Relaxed structures: Fr4HgP2

In Fr4HgP2, a fraction x of the P atoms was replaced by As. Every composition used one cell of 14 atoms with 4 of these sites, and the atoms and the lattice relaxed.

Fr4HgP2 (C2/m), relaxed in HSE06:
{"group": "C2/m", "cell": {"a": 11.0, "b": 6.351, "c": 10.251, "beta": 110.95}, "sites": [["Fr", "4i", 0.1169, 0.5, 0.8508], ["Fr", "4i", 0.2076, 0, 0.6228], ["Hg", "2a", 0, 0, 0], ["P", "4i", 0.0836, 0, 0.2508]]}

Fr4HgP2 (started in C2/m), relaxed in PBEsol (doubtful: it relaxed to a cell whose proportions differ from the given one's by over 8%):
{"group": "R-3m", "cell": {"a": 6.196, "c": 28.241}, "sites": [["Fr", "6c", 0, 0, 0.2082], ["Fr", "6c", 0, 0, 0.3819], ["Hg", "3a", 0, 0, 0], ["P", "6c", 0, 0, 0.0846]]}

Fr4HgP2 (C2/m), relaxed in r2SCAN:
{"group": "C2/m", "cell": {"a": 10.964, "b": 6.331, "c": 10.244, "beta": 110.9}, "sites": [["Fr", "4i", 0.1193, 0.5, 0.8579], ["Fr", "4i", 0.2081, 0, 0.6243], ["Hg", "2a", 0, 0, 0], ["P", "4i", 0.0836, 0, 0.2507]]}

Fr8Hg2AsP3 (Pm), relaxed in PBEsol (doubtful: it relaxed to a cell whose proportions differ from the given one's by over 8%):
{"group": "Pm", "cell": {"a": 10.143, "b": 6.22, "c": 10.773, "beta": 110.71}, "sites": [["As", "1a", 0.7439, 0, 0.9143], ["Fr", "1a", 0.1456, 0, 0.3817], ["Fr", "1a", 0.3705, 0, 0.7902], ["Fr", "1a", 0.6249, 0, 0.2116], ["Fr", "1a", 0.856, 0, 0.6169], ["Fr", "1b", 0.1457, 0.5, 0.882], ["Fr", "1b", 0.3767, 0.5, 0.292], ["Fr", "1b", 0.62, 0.5, 0.7033], ["Fr", "1b", 0.8567, 0.5, 0.1208], ["Hg", "1a", 0.0065, 0, 0.0019], ["Hg", "1b", 0.9985, 0.5, 0.4998], ["P", "1a", 0.2581, 0, 0.0862], ["P", "1b", 0.2506, 0.5, 0.5834], ["P", "1b", 0.7463, 0.5, 0.4159]]}

Fr8Hg2AsP3 (Pm), relaxed in r2SCAN:
{"group": "Pm", "cell": {"a": 10.316, "b": 6.352, "c": 11.002, "beta": 110.79}, "sites": [["As", "1a", 0.7472, 0, 0.9153], ["Fr", "1a", 0.1423, 0, 0.3806], ["Fr", "1a", 0.3712, 0, 0.7906], ["Fr", "1a", 0.6248, 0, 0.2116], ["Fr", "1a", 0.8605, 0, 0.6186], ["Fr", "1b", 0.142, 0.5, 0.8808], ["Fr", "1b", 0.3767, 0.5, 0.2917], ["Fr", "1b", 0.6196, 0.5, 0.7032], ["Fr", "1b", 0.8602, 0.5, 0.1219], ["Hg", "1a", 0.0063, 0, 0.0019], ["Hg", "1b", 0.9981, 0.5, 0.4997], ["P", "1a", 0.2547, 0, 0.085], ["P", "1b", 0.2471, 0.5, 0.5822], ["P", "1b", 0.7492, 0.5, 0.417]]}

Fr4HgAsP (P21/m), relaxed in PBEsol (doubtful: it relaxed to a cell whose proportions differ from the given one's by over 8%):
{"group": "P2_1/m", "cell": {"a": 10.218, "b": 6.245, "c": 10.814, "beta": 110.64}, "sites": [["As", "2e", 0.2525, 0.25, 0.3344], ["Fr", "2e", 0.1434, 0.75, 0.129], ["Fr", "2e", 0.1441, 0.25, 0.6334], ["Fr", "2e", 0.3749, 0.75, 0.5453], ["Fr", "2e", 0.3763, 0.25, 0.0387], ["Hg", "2e", 0.0082, 0.75, 0.7521], ["P", "2e", 0.258, 0.75, 0.8357]]}

Fr4HgAsP (P21/m), relaxed in r2SCAN:
{"group": "P2_1/m", "cell": {"a": 10.39, "b": 6.373, "c": 11.04, "beta": 110.72}, "sites": [["As", "2e", 0.2491, 0.25, 0.3335], ["Fr", "2e", 0.1396, 0.25, 0.6319], ["Fr", "2e", 0.1401, 0.75, 0.128], ["Fr", "2e", 0.3757, 0.75, 0.5456], ["Fr", "2e", 0.3761, 0.25, 0.0386], ["Hg", "2e", 0.0082, 0.75, 0.7521], ["P", "2e", 0.2549, 0.75, 0.8347]]}

Fr8Hg2As3P (Pm), relaxed in r2SCAN:
{"group": "Pm", "cell": {"a": 10.463, "b": 6.395, "c": 11.077, "beta": 110.63}, "sites": [["As", "1a", 0.2491, 0, 0.0828], ["As", "1b", 0.2567, 0.5, 0.5858], ["As", "1b", 0.7468, 0.5, 0.4151], ["Fr", "1a", 0.138, 0, 0.3797], ["Fr", "1a", 0.3809, 0, 0.7935], ["Fr", "1a", 0.6234, 0, 0.2044], ["Fr", "1a", 0.8599, 0, 0.6218], ["Fr", "1b", 0.1376, 0.5, 0.8788], ["Fr", "1b", 0.3751, 0.5, 0.2916], ["Fr", "1b", 0.6283, 0.5, 0.7128], ["Fr", "1b", 0.8601, 0.5, 0.1184], ["Hg", "1a", 0.9936, 0, 0.9982], ["Hg", "1b", 0.0017, 0.5, 0.5003], ["P", "1a", 0.7487, 0, 0.9168]]}

Fr4HgAs2 (C2/m), relaxed in HSE06:
{"group": "C2/m", "cell": {"a": 11.171, "b": 6.45, "c": 10.553, "beta": 110.66}, "sites": [["As", "4i", 0.0844, 0, 0.2533], ["Fr", "4i", 0.1182, 0.5, 0.8544], ["Fr", "4i", 0.2077, 0, 0.6231], ["Hg", "2a", 0, 0, 0]]}

Fr4HgAs2 (C2/m), relaxed in PBEsol (doubtful: it relaxed to a cell whose proportions differ from the given one's by over 8%):
{"group": "C2/m", "cell": {"a": 10.893, "b": 6.29, "c": 10.357, "beta": 110.52}, "sites": [["As", "4i", 0.0855, 0, 0.2566], ["Fr", "4i", 0.119, 0.5, 0.8568], ["Fr", "4i", 0.2081, 0, 0.6245], ["Hg", "2a", 0, 0, 0]]}

Fr4HgAs2 (C2/m), relaxed in r2SCAN:
{"group": "C2/m", "cell": {"a": 11.109, "b": 6.415, "c": 10.543, "beta": 110.55}, "sites": [["As", "4i", 0.0844, 0, 0.2531], ["Fr", "4i", 0.1207, 0.5, 0.8622], ["Fr", "4i", 0.2079, 0, 0.6239], ["Hg", "2a", 0, 0, 0]]}
